Relaxed structures: Cmcm ZrSi2(010) on Pnnm FeP2(101)

5 cells of ZrSi2(010) on 2 of FeP2(101), with [201] along [11-1]; the film is strained by −3.0% and −3.5% in the plane and +3.0% along its normal. The learned potential PET-MAD placed the film on the substrate, for up to three pairs of terminations. DFT then relaxed up to 6 Å on each side of the interface, with the rest of the substrate held and the rest of the film rigid, and the same atoms of each slab alone.

The interface (40 Fe, 80 P, 40 Si and 20 Zr atoms), relaxed in r2SCAN+rVV10:
180
Lattice="5.6158 5.6211 0 -5.6158 5.6211 0 0 0 50.4" pbc="T T F"
P -0.217 3.595 6.788
P -3.027 4.847 6.786
P 2.589 4.847 6.786
P -0.216 9.216 6.788
Fe -2.224 2.865 7.133
Fe -5.032 5.574 7.13
Fe 0.584 5.574 7.13
Fe -2.224 8.486 7.133
P 1.336 2.056 7.271
P -1.471 6.381 7.27
P 4.145 6.381 7.27
P 1.336 7.677 7.271
P -1.505 3.536 9.028
P -4.311 4.899 9.025
P 1.305 4.899 9.025
P -1.505 9.157 9.028
Fe 2.03 2.805 9.435
Fe -0.775 5.629 9.436
Fe 4.841 5.629 9.436
Fe 2.03 8.426 9.435
P -0.017 2.064 9.815
P -2.823 6.369 9.814
P 2.793 6.369 9.814
P -0.017 7.685 9.815
P -2.808 3.545 11.373
P 2.808 3.545 11.373
P 0 4.886 11.373
P 0 10.508 11.373
Fe 0.736 2.811 11.778
Fe -2.072 5.621 11.778
Fe 3.544 5.621 11.778
Fe 0.736 8.432 11.778
P -1.337 2.076 12.184
P -4.144 6.356 12.184
P 1.471 6.356 12.184
P -1.336 7.697 12.184
P 1.499 3.545 13.747
P -1.309 4.886 13.747
P 4.307 4.886 13.747
P 1.499 9.166 13.747
Fe -0.573 2.811 14.152
Fe -3.381 5.621 14.152
Fe 2.235 5.621 14.152
Fe -0.573 8.432 14.152
P 0.163 0.735 14.558
P 0.163 6.356 14.558
P -2.645 7.697 14.558
P 2.971 7.697 14.558
P 0.191 3.545 16.121
P -2.617 4.886 16.121
P 2.999 4.886 16.121
P 0.191 9.166 16.121
Fe -1.881 2.811 16.526
Fe -4.689 5.621 16.526
Fe 0.927 5.621 16.526
Fe -1.881 8.432 16.526
P 1.662 2.076 16.932
P -1.146 6.356 16.932
P 4.47 6.356 16.932
P 1.662 7.697 16.932
P -1.118 3.545 18.495
P -3.925 4.886 18.495
P 1.69 4.886 18.495
P -1.118 9.166 18.495
Fe 2.426 2.811 18.9
Fe -0.382 5.621 18.9
Fe 5.234 5.621 18.9
Fe 2.426 8.432 18.9
P 0.354 2.076 19.306
P -2.454 6.356 19.306
P 3.162 6.356 19.306
P 0.354 7.697 19.306
P -2.426 3.545 20.869
P 3.19 3.545 20.869
P 0.382 4.886 20.869
P 0.382 10.508 20.869
Fe 1.117 2.81 21.274
Fe -1.69 5.621 21.274
Fe 3.925 5.621 21.274
Fe 1.117 8.432 21.274
P -0.955 2.076 21.68
P -3.762 6.356 21.68
P 1.853 6.356 21.68
P -0.955 7.697 21.68
P 1.881 3.545 23.243
P -0.927 4.886 23.243
P 4.689 4.886 23.243
P 1.881 9.166 23.243
Fe -0.191 2.811 23.649
Fe -2.999 5.621 23.649
Fe 2.617 5.621 23.649
Fe -0.191 8.432 23.649
P 3.36 7.701 24.048
P 0.554 0.735 24.061
P 0.552 6.348 24.061
P -2.253 7.703 24.065
P 0.587 3.546 25.623
P -2.221 4.891 25.591
P 3.387 4.883 25.62
P 0.578 9.168 25.607
Fe -1.472 2.83 25.991
Fe -4.285 5.615 26.041
Fe 1.331 5.599 26.025
Fe -1.493 8.444 26.074
P 2.063 7.684 26.341
P -0.74 6.359 26.393
P 4.861 6.357 26.376
P 2.068 2.078 26.458
P -0.859 3.636 28.068
P -3.662 4.834 28.094
P 1.982 4.915 28.187
Fe 2.766 8.435 28.248
P -0.789 9.199 28.168
Fe -0.063 5.676 28.349
Fe 5.548 5.663 28.336
Fe 2.746 2.777 28.535
P 0.672 2.038 28.65
P -2.099 6.344 28.709
P 3.533 6.464 28.705
P 0.781 7.703 28.746
Zr 0.448 3.836 30.563
Zr -4.058 6.085 30.65
Zr 3.808 4.87 30.683
Zr 2.649 8.23 30.735
Zr -0.724 7.161 30.779
Si -1.837 4.883 31.538
Si 0.448 9.434 31.517
Si -0.675 1.559 31.552
Si 2.642 2.68 31.578
Si 1.552 6.01 31.571
Si -1.233 3.232 33.073
Si 2.119 4.351 33.104
Si -2.394 6.586 33.068
Si 1.006 7.739 33.058
Si -0.113 11.096 33.056
Zr 0.99 2.102 33.992
Zr -3.491 4.356 33.989
Zr -0.126 5.482 33.974
Zr 3.249 6.604 33.973
Zr -1.249 8.846 33.971
Si -0.686 1.542 36.159
Si 0.437 3.79 36.156
Si -1.809 4.914 36.159
Si 3.807 4.914 36.156
Si -4.056 6.038 36.156
Si 1.56 6.039 36.159
Si -0.686 7.162 36.156
Si -2.932 8.287 36.159
Si 2.683 8.287 36.156
Si 0.437 9.411 36.159
Zr -1.248 3.227 38.328
Zr 2.122 4.351 38.328
Zr -2.371 6.6 38.328
Zr 0.999 7.724 38.328
Zr -0.125 11.097 38.328
Si 0.999 2.102 39.202
Si -3.494 4.351 39.202
Si -0.124 5.475 39.202
Si 3.245 6.599 39.202
Si -1.247 8.848 39.202
Si 0.436 3.788 40.754
Si 3.805 4.913 40.754
Si -4.057 6.037 40.754
Si -0.687 7.161 40.754
Si 2.682 8.285 40.754
Zr -0.689 1.541 41.56
Zr -1.812 4.914 41.56
Zr 1.558 6.038 41.56
Zr -2.935 8.286 41.56
Zr 0.435 9.411 41.56
Si 0.998 2.107 43.78
Si -1.249 3.226 43.773
Si -3.494 4.356 43.78
Si 2.121 4.35 43.773
Si -0.125 5.48 43.78
Si -2.372 6.599 43.773
Si 3.244 6.604 43.78
Si 0.998 7.723 43.773
Si -1.248 8.852 43.78
Si -0.126 11.096 43.773

The strained slab of Cmcm ZrSi2(010) alone (40 Si and 20 Zr atoms), relaxed in r2SCAN+rVV10:
60
Lattice="5.6158 5.6211 0 -5.6158 5.6211 0 0 0 25.92" pbc="T T F"
Zr 0.502 3.852 6.487
Zr 3.871 4.976 6.487
Zr -3.991 6.1 6.487
Zr -0.621 7.224 6.487
Zr 2.748 8.349 6.487
Si -0.621 1.603 7.053
Si -1.745 4.976 7.053
Si 1.625 6.1 7.053
Si -2.868 8.348 7.053
Si 0.502 9.473 7.053
Si -1.182 3.29 8.643
Si 2.187 4.414 8.643
Si -2.306 6.663 8.643
Si 1.064 7.787 8.643
Si -0.059 11.159 8.643
Zr 1.064 2.166 9.576
Zr -3.429 4.414 9.576
Zr -0.059 5.538 9.576
Zr 3.31 6.663 9.576
Zr -1.182 8.911 9.576
Si -0.621 1.604 11.742
Si 0.502 3.852 11.74
Si -1.744 4.976 11.742
Si 3.872 4.976 11.74
Si -3.99 6.1 11.74
Si 1.625 6.101 11.742
Si -0.621 7.225 11.74
Si -2.867 8.349 11.742
Si 2.749 8.349 11.74
Si 0.502 9.473 11.742
Zr -1.183 3.289 13.912
Zr 2.187 4.413 13.912
Zr -2.306 6.662 13.912
Zr 1.064 7.786 13.912
Zr -0.059 11.159 13.912
Si 1.064 2.165 14.786
Si -3.428 4.413 14.786
Si -0.059 5.537 14.786
Si 3.31 6.662 14.786
Si -1.182 8.91 14.786
Si 0.501 3.85 16.337
Si 3.871 4.975 16.337
Si -3.992 6.099 16.337
Si -0.622 7.223 16.337
Si 2.747 8.347 16.337
Zr -0.623 1.603 17.143
Zr -1.746 4.976 17.143
Zr 1.623 6.1 17.143
Zr -2.87 8.348 17.143
Zr 0.5 9.473 17.143
Si 1.063 2.169 19.364
Si -1.184 3.288 19.357
Si -3.429 4.418 19.364
Si 2.186 4.412 19.357
Si -0.06 5.542 19.364
Si -2.307 6.661 19.357
Si 3.31 6.666 19.364
Si 1.063 7.785 19.357
Si -1.183 8.915 19.364
Si -0.061 11.158 19.357

The interface (40 Fe, 80 P, 40 Si and 20 Zr atoms), relaxed in r2SCAN+rVV10:
180
Lattice="5.6158 5.6211 0 -5.6158 5.6211 0 0 0 50.4" pbc="T T F"
P -0.217 3.595 6.7
P -3.027 4.847 6.698
P 2.589 4.847 6.698
P -0.216 9.216 6.7
Fe -2.224 2.865 7.044
Fe -5.032 5.574 7.041
Fe 0.584 5.574 7.041
Fe -2.224 8.486 7.044
P 1.336 2.056 7.182
P -1.471 6.381 7.182
P 4.145 6.381 7.182
P 1.336 7.677 7.182
P -1.505 3.536 8.939
P -4.311 4.899 8.937
P 1.305 4.899 8.937
P -1.505 9.157 8.939
Fe 2.03 2.805 9.346
Fe -0.775 5.629 9.347
Fe 4.841 5.629 9.347
Fe 2.03 8.426 9.346
P -0.017 2.064 9.727
P -2.823 6.369 9.726
P 2.793 6.369 9.726
P -0.017 7.685 9.727
P -2.808 3.545 11.284
P 2.808 3.545 11.284
P 0 4.886 11.284
P 0 10.508 11.284
Fe 0.736 2.811 11.69
Fe -2.072 5.621 11.69
Fe 3.544 5.621 11.69
Fe 0.736 8.432 11.69
P -1.337 2.076 12.096
P -4.144 6.356 12.096
P 1.471 6.356 12.096
P -1.336 7.697 12.096
P 1.499 3.545 13.659
P -1.309 4.886 13.659
P 4.307 4.886 13.659
P 1.499 9.166 13.659
Fe -0.573 2.811 14.064
Fe -3.381 5.621 14.064
Fe 2.235 5.621 14.064
Fe -0.573 8.432 14.064
P 0.163 0.735 14.47
P 0.163 6.356 14.47
P -2.645 7.697 14.47
P 2.971 7.697 14.47
P 0.191 3.545 16.033
P -2.617 4.886 16.033
P 2.999 4.886 16.033
P 0.191 9.166 16.033
Fe -1.881 2.811 16.438
Fe -4.689 5.621 16.438
Fe 0.927 5.621 16.438
Fe -1.881 8.432 16.438
P 1.662 2.076 16.844
P -1.146 6.356 16.844
P 4.47 6.356 16.844
P 1.662 7.697 16.844
P -1.118 3.545 18.407
P -3.925 4.886 18.407
P 1.69 4.886 18.407
P -1.118 9.166 18.407
Fe 2.426 2.811 18.812
Fe -0.382 5.621 18.812
Fe 5.234 5.621 18.812
Fe 2.426 8.432 18.812
P 0.354 2.076 19.218
P -2.454 6.356 19.218
P 3.162 6.356 19.218
P 0.354 7.697 19.218
P -2.426 3.545 20.781
P 3.19 3.545 20.781
P 0.382 4.886 20.781
P 0.382 10.508 20.781
Fe 1.117 2.81 21.186
Fe -1.69 5.621 21.186
Fe 3.925 5.621 21.186
Fe 1.117 8.432 21.186
P -0.955 2.076 21.592
P -3.762 6.356 21.592
P 1.853 6.356 21.592
P -0.955 7.697 21.592
P 1.881 3.545 23.155
P -0.927 4.886 23.155
P 4.689 4.886 23.155
P 1.881 9.166 23.155
Fe -0.191 2.811 23.56
Fe -2.999 5.621 23.56
Fe 2.617 5.621 23.56
Fe -0.191 8.432 23.56
P 0.549 0.737 23.952
P 0.549 6.358 23.962
P -2.255 7.699 23.973
P 3.359 7.692 23.956
P 0.592 3.55 25.493
P -2.224 4.89 25.502
P 3.372 4.881 25.545
P 0.563 9.174 25.525
Fe -1.486 2.811 25.93
Fe -4.321 5.619 25.927
Fe 1.298 5.618 25.927
Fe -1.48 8.43 25.948
P 2.058 2.079 26.324
P -0.746 6.364 26.348
P 2.054 7.709 26.312
P 4.864 6.344 26.356
P -0.761 3.591 27.847
P -3.539 4.915 27.849
P 2 4.838 27.95
P -0.812 9.165 28.029
Fe 2.766 2.792 28.276
Fe -0.021 5.598 28.328
Fe 2.788 8.445 28.288
Fe 5.579 5.589 28.418
P 3.456 6.379 28.544
P -2.082 6.303 28.692
P 0.754 7.75 28.736
P 0.715 2.03 28.778
Si -4.118 4.382 30.016
Si -0.895 3.193 30.131
Si -2.961 7.621 30.411
Si 3.866 5.47 30.488
Si 0.346 6.473 30.529
Zr 1.524 4.277 31.236
Zr 2.596 7.718 31.224
Zr 0.382 1.013 31.337
Zr -1.891 5.445 31.312
Zr -0.725 8.805 31.264
Si -1.312 1.522 33.443
Si 0.942 2.663 33.44
Si -2.44 3.749 33.437
Si 3.195 3.747 33.438
Si -0.172 4.88 33.447
Si 2.076 5.995 33.414
Si -1.305 7.124 33.444
Si 0.949 8.251 33.433
Si -0.172 10.493 33.432
Si -3.563 6.007 33.468
Zr -0.74 3.193 35.63
Zr -4.109 4.317 35.63
Zr 3.753 5.441 35.63
Zr 0.383 6.565 35.63
Zr -2.986 7.69 35.63
Si 0.383 0.945 36.504
Si 1.506 4.317 36.504
Si -1.863 5.442 36.504
Si 2.629 7.69 36.504
Si -0.74 8.814 36.504
Si -1.301 1.508 38.044
Si 3.192 3.756 38.044
Si -0.178 4.88 38.044
Si -3.547 6.005 38.044
Si 0.945 8.253 38.044
Zr 0.945 2.631 38.915
Zr -2.424 3.756 38.915
Zr 2.068 6.004 38.915
Zr -1.301 7.128 38.915
Zr -0.178 10.501 38.915
Si 0.381 0.948 41.078
Si -0.739 3.198 41.077
Si -4.109 4.322 41.077
Si 1.504 4.32 41.078
Si -1.866 5.444 41.078
Si 3.753 5.446 41.077
Si 0.384 6.57 41.077
Si -2.986 7.695 41.077
Si 2.627 7.693 41.078
Si -0.742 8.817 41.078
Zr -1.306 1.512 43.215
Zr 3.187 3.76 43.215
Zr -0.183 4.884 43.215
Zr -3.553 6.009 43.215
Zr 0.94 8.257 43.215
Si 0.939 2.635 43.914
Si -2.43 3.759 43.914
Si 2.062 6.008 43.914
Si -1.307 7.132 43.914
Si -0.184 10.505 43.914

The strained slab of Cmcm ZrSi2(010) alone (40 Si and 20 Zr atoms), relaxed in r2SCAN+rVV10:
60
Lattice="5.6158 5.6211 0 -5.6158 5.6211 0 0 0 26.88" pbc="T T F"
Si -0.701 3.197 6.753
Si -4.07 4.321 6.753
Si 3.792 5.445 6.753
Si 0.423 6.569 6.753
Si -2.947 7.694 6.753
Zr 0.423 0.948 7.471
Zr 1.546 4.321 7.471
Zr -1.824 5.445 7.471
Zr 2.669 7.694 7.471
Zr -0.7 8.818 7.471
Si -1.262 1.51 9.623
Si 0.985 2.634 9.615
Si -2.385 3.758 9.615
Si 3.231 3.759 9.623
Si -0.139 4.883 9.623
Si -3.508 6.007 9.623
Si 2.108 6.007 9.615
Si -1.262 7.131 9.615
Si 0.984 8.256 9.623
Si -0.139 10.504 9.615
Zr -0.699 3.197 11.798
Zr -4.069 4.321 11.798
Zr 3.793 5.446 11.798
Zr 0.424 6.57 11.798
Zr -2.946 7.694 11.798
Si 0.423 0.949 12.672
Si 1.547 4.322 12.672
Si -1.823 5.446 12.672
Si 2.67 7.694 12.672
Si -0.7 8.819 12.672
Si -1.261 1.512 14.212
Si 3.232 3.76 14.212
Si -0.138 4.885 14.212
Si -3.507 6.009 14.212
Si 0.986 8.257 14.212
Zr 0.986 2.636 15.083
Zr -2.384 3.76 15.083
Zr 2.109 6.008 15.083
Zr -1.26 7.133 15.083
Zr -0.137 10.505 15.083
Si 0.421 0.952 17.245
Si -0.699 3.202 17.245
Si -4.068 4.326 17.245
Si 1.544 4.324 17.245
Si -1.825 5.449 17.245
Si 3.794 5.45 17.245
Si 0.424 6.575 17.245
Si -2.945 7.699 17.245
Si 2.667 7.697 17.245
Si -0.702 8.821 17.245
Zr -1.266 1.516 19.383
Zr 3.227 3.764 19.383
Zr -0.143 4.889 19.383
Zr -3.512 6.013 19.383
Zr 0.981 8.261 19.383
Si 0.98 2.639 20.082
Si -2.39 3.763 20.082
Si 2.103 6.012 20.082
Si -1.267 7.136 20.082
Si -0.144 10.509 20.082

The interface (40 Fe, 80 P, 40 Si and 20 Zr atoms), relaxed in r2SCAN+rVV10:
180
Lattice="5.6158 5.6211 0 -5.6158 5.6211 0 0 0 50.4" pbc="T T F"
P -0.217 3.595 6.933
P -3.027 4.847 6.931
P 2.589 4.847 6.931
P -0.216 9.216 6.933
Fe -2.224 2.865 7.278
Fe -5.032 5.574 7.275
Fe 0.584 5.574 7.275
Fe -2.224 8.486 7.278
P 1.336 2.056 7.416
P -1.471 6.381 7.415
P 4.145 6.381 7.415
P 1.336 7.677 7.416
P -1.505 3.536 9.173
P -4.311 4.899 9.17
P 1.305 4.899 9.17
P -1.505 9.157 9.173
Fe 2.03 2.805 9.58
Fe -0.775 5.629 9.581
Fe 4.841 5.629 9.581
Fe 2.03 8.426 9.58
P -0.017 2.064 9.96
P -2.823 6.369 9.959
P 2.793 6.369 9.959
P -0.017 7.685 9.96
P -2.808 3.545 11.518
P 2.808 3.545 11.518
P 0 4.886 11.518
P 0 10.508 11.518
Fe 0.736 2.811 11.924
Fe -2.072 5.621 11.924
Fe 3.544 5.621 11.924
Fe 0.736 8.432 11.924
P -1.337 2.076 12.329
P -4.144 6.356 12.329
P 1.471 6.356 12.329
P -1.336 7.697 12.329
P 1.499 3.545 13.892
P -1.309 4.886 13.892
P 4.307 4.886 13.892
P 1.499 9.166 13.892
Fe -0.573 2.811 14.298
Fe -3.381 5.621 14.298
Fe 2.235 5.621 14.298
Fe -0.573 8.432 14.298
P 0.163 0.735 14.703
P 0.163 6.356 14.703
P -2.645 7.697 14.703
P 2.971 7.697 14.703
P 0.191 3.545 16.266
P -2.617 4.886 16.266
P 2.999 4.886 16.266
P 0.191 9.166 16.266
Fe -1.881 2.811 16.672
Fe -4.689 5.621 16.672
Fe 0.927 5.621 16.672
Fe -1.881 8.432 16.672
P 1.662 2.076 17.077
P -1.146 6.356 17.077
P 4.47 6.356 17.077
P 1.662 7.697 17.077
P -1.118 3.545 18.64
P -3.925 4.886 18.64
P 1.69 4.886 18.64
P -1.118 9.166 18.64
Fe 2.426 2.811 19.046
Fe -0.382 5.621 19.046
Fe 5.234 5.621 19.046
Fe 2.426 8.432 19.046
P 0.354 2.076 19.451
P -2.454 6.356 19.451
P 3.162 6.356 19.451
P 0.354 7.697 19.451
P -2.426 3.545 21.014
P 3.19 3.545 21.014
P 0.382 4.886 21.014
P 0.382 10.508 21.014
Fe 1.117 2.81 21.42
Fe -1.69 5.621 21.42
Fe 3.925 5.621 21.42
Fe 1.117 8.432 21.42
P -0.955 2.076 21.825
P -3.762 6.356 21.825
P 1.853 6.356 21.825
P -0.955 7.697 21.825
P 1.881 3.545 23.388
P -0.927 4.886 23.388
P 4.689 4.886 23.388
P 1.881 9.166 23.388
Fe -0.191 2.811 23.794
Fe -2.999 5.621 23.794
Fe 2.617 5.621 23.794
Fe -0.191 8.432 23.794
P 0.551 0.737 24.189
P 0.551 6.357 24.191
P -2.253 7.697 24.195
P 3.361 7.697 24.194
P 0.572 3.542 25.758
P -2.236 4.882 25.757
P 3.38 4.881 25.763
P 0.57 9.166 25.757
Fe -1.494 2.816 26.17
Fe -4.308 5.612 26.165
Fe 1.311 5.604 26.159
Fe -1.493 8.437 26.172
P -0.745 6.354 26.547
P 4.871 6.359 26.55
P 2.069 2.073 26.556
P 2.063 7.692 26.554
P 2.027 4.847 28.143
P -3.586 4.854 28.127
P -0.777 3.597 28.183
P -0.77 9.216 28.208
Fe 0.005 5.637 28.527
Fe 0.015 0.036 28.553
Fe -2.794 2.803 28.552
Fe -2.796 8.422 28.597
P 0.738 2.074 28.787
P 0.722 7.694 28.782
P -2.11 6.32 28.916
P 3.488 6.335 28.883
Si -1.644 3.474 30.671
Si 0.57 4.703 30.735
Si -1.686 9.171 30.702
Si 0.627 10.35 30.725
Si -0.414 1.243 30.758
Si 1.793 2.498 30.808
Si -0.386 6.867 30.785
Si 1.791 8.139 30.782
Si -2.697 5.699 30.998
Si 2.854 5.806 30.989
Zr 0.059 8.638 32.908
Zr 2.293 4.112 32.983
Zr -1.028 5.241 32.999
Zr -4.42 6.375 32.959
Zr 3.479 7.504 32.979
Si 1.212 6.41 33.849
Si 0.079 2.99 33.875
Si -3.301 4.119 33.859
Si 4.564 5.24 33.853
Si -2.159 7.501 33.865
Si 1.765 2.444 35.382
Si -1.604 3.568 35.382
Si 2.888 5.817 35.382
Si -0.481 6.941 35.382
Si 0.642 10.314 35.382
Zr -0.481 1.319 36.253
Zr 0.642 4.692 36.253
Zr -2.727 5.816 36.253
Zr 1.766 8.065 36.253
Zr -1.604 9.189 36.253
Si 0.081 3.005 38.425
Si -3.288 4.129 38.425
Si 2.327 4.129 38.422
Si -1.042 5.254 38.422
Si 4.574 5.254 38.425
Si -4.412 6.378 38.422
Si 1.204 6.378 38.425
Si -2.165 7.502 38.425
Si 3.45 7.502 38.422
Si 0.081 8.626 38.422
Zr 1.763 2.442 40.565
Zr -1.606 3.566 40.565
Zr 2.886 5.814 40.565
Zr -0.483 6.939 40.565
Zr 0.64 10.311 40.565
Si -0.483 1.318 41.529
Si 0.64 4.691 41.529
Si -2.73 5.815 41.529
Si 1.763 8.063 41.529
Si -1.606 9.187 41.529
Si 2.322 4.126 43.214
Si -1.048 5.25 43.214
Si -4.417 6.374 43.214
Si 3.445 7.499 43.214
Si 0.075 8.623 43.214
Zr 0.076 3.002 43.605
Zr -3.294 4.127 43.605
Zr 4.568 5.251 43.605
Zr 1.199 6.375 43.605
Zr -2.171 7.499 43.605

The strained slab of Cmcm ZrSi2(010) alone (40 Si and 20 Zr atoms), relaxed in r2SCAN+rVV10:
60
Lattice="5.6158 5.6211 0 -5.6158 5.6211 0 0 0 25.92" pbc="T T F"
Si -0.372 1.285 6.508
Si 0.751 4.658 6.513
Si -2.617 5.781 6.51
Si 1.873 8.031 6.509
Si -1.497 9.156 6.511
Si 1.874 2.41 6.568
Si -1.495 3.534 6.564
Si 2.997 5.781 6.565
Si -0.372 6.907 6.568
Si 0.751 10.279 6.564
Zr 2.436 4.096 8.808
Zr -0.934 5.22 8.808
Zr -4.303 6.344 8.806
Zr 3.559 7.468 8.805
Zr 0.189 8.593 8.807
Si 0.189 2.971 9.602
Si -3.18 4.096 9.602
Si 4.682 5.22 9.602
Si 1.313 6.344 9.602
Si -2.057 7.468 9.602
Si 1.874 2.41 11.138
Si -1.496 3.534 11.138
Si 2.997 5.782 11.138
Si -0.373 6.907 11.138
Si 0.75 10.279 11.138
Zr -0.373 1.285 12.009
Zr 0.751 4.658 12.009
Zr -2.619 5.782 12.009
Zr 1.874 8.03 12.009
Zr -1.496 9.155 12.009
Si 0.19 2.971 14.181
Si -3.18 4.095 14.181
Si 2.436 4.095 14.178
Si -0.934 5.219 14.178
Si 4.682 5.219 14.181
Si -4.303 6.343 14.178
Si 1.313 6.343 14.181
Si -2.057 7.468 14.181
Si 3.559 7.468 14.178
Si 0.189 8.592 14.178
Zr 1.871 2.407 16.32
Zr -1.498 3.531 16.32
Zr 2.995 5.78 16.32
Zr -0.375 6.904 16.32
Zr 0.748 10.277 16.32
Si -0.375 1.283 17.285
Si 0.748 4.656 17.285
Si -2.621 5.78 17.285
Si 1.871 8.029 17.285
Si -1.498 9.153 17.285
Si 2.43 4.091 18.969
Si -0.939 5.216 18.969
Si -4.309 6.34 18.969
Si 3.553 7.464 18.969
Si 0.184 8.588 18.969
Zr 0.184 2.968 19.361
Zr -3.186 4.092 19.361
Zr 4.677 5.217 19.361
Zr 1.307 6.341 19.361
Zr -2.062 7.465 19.361
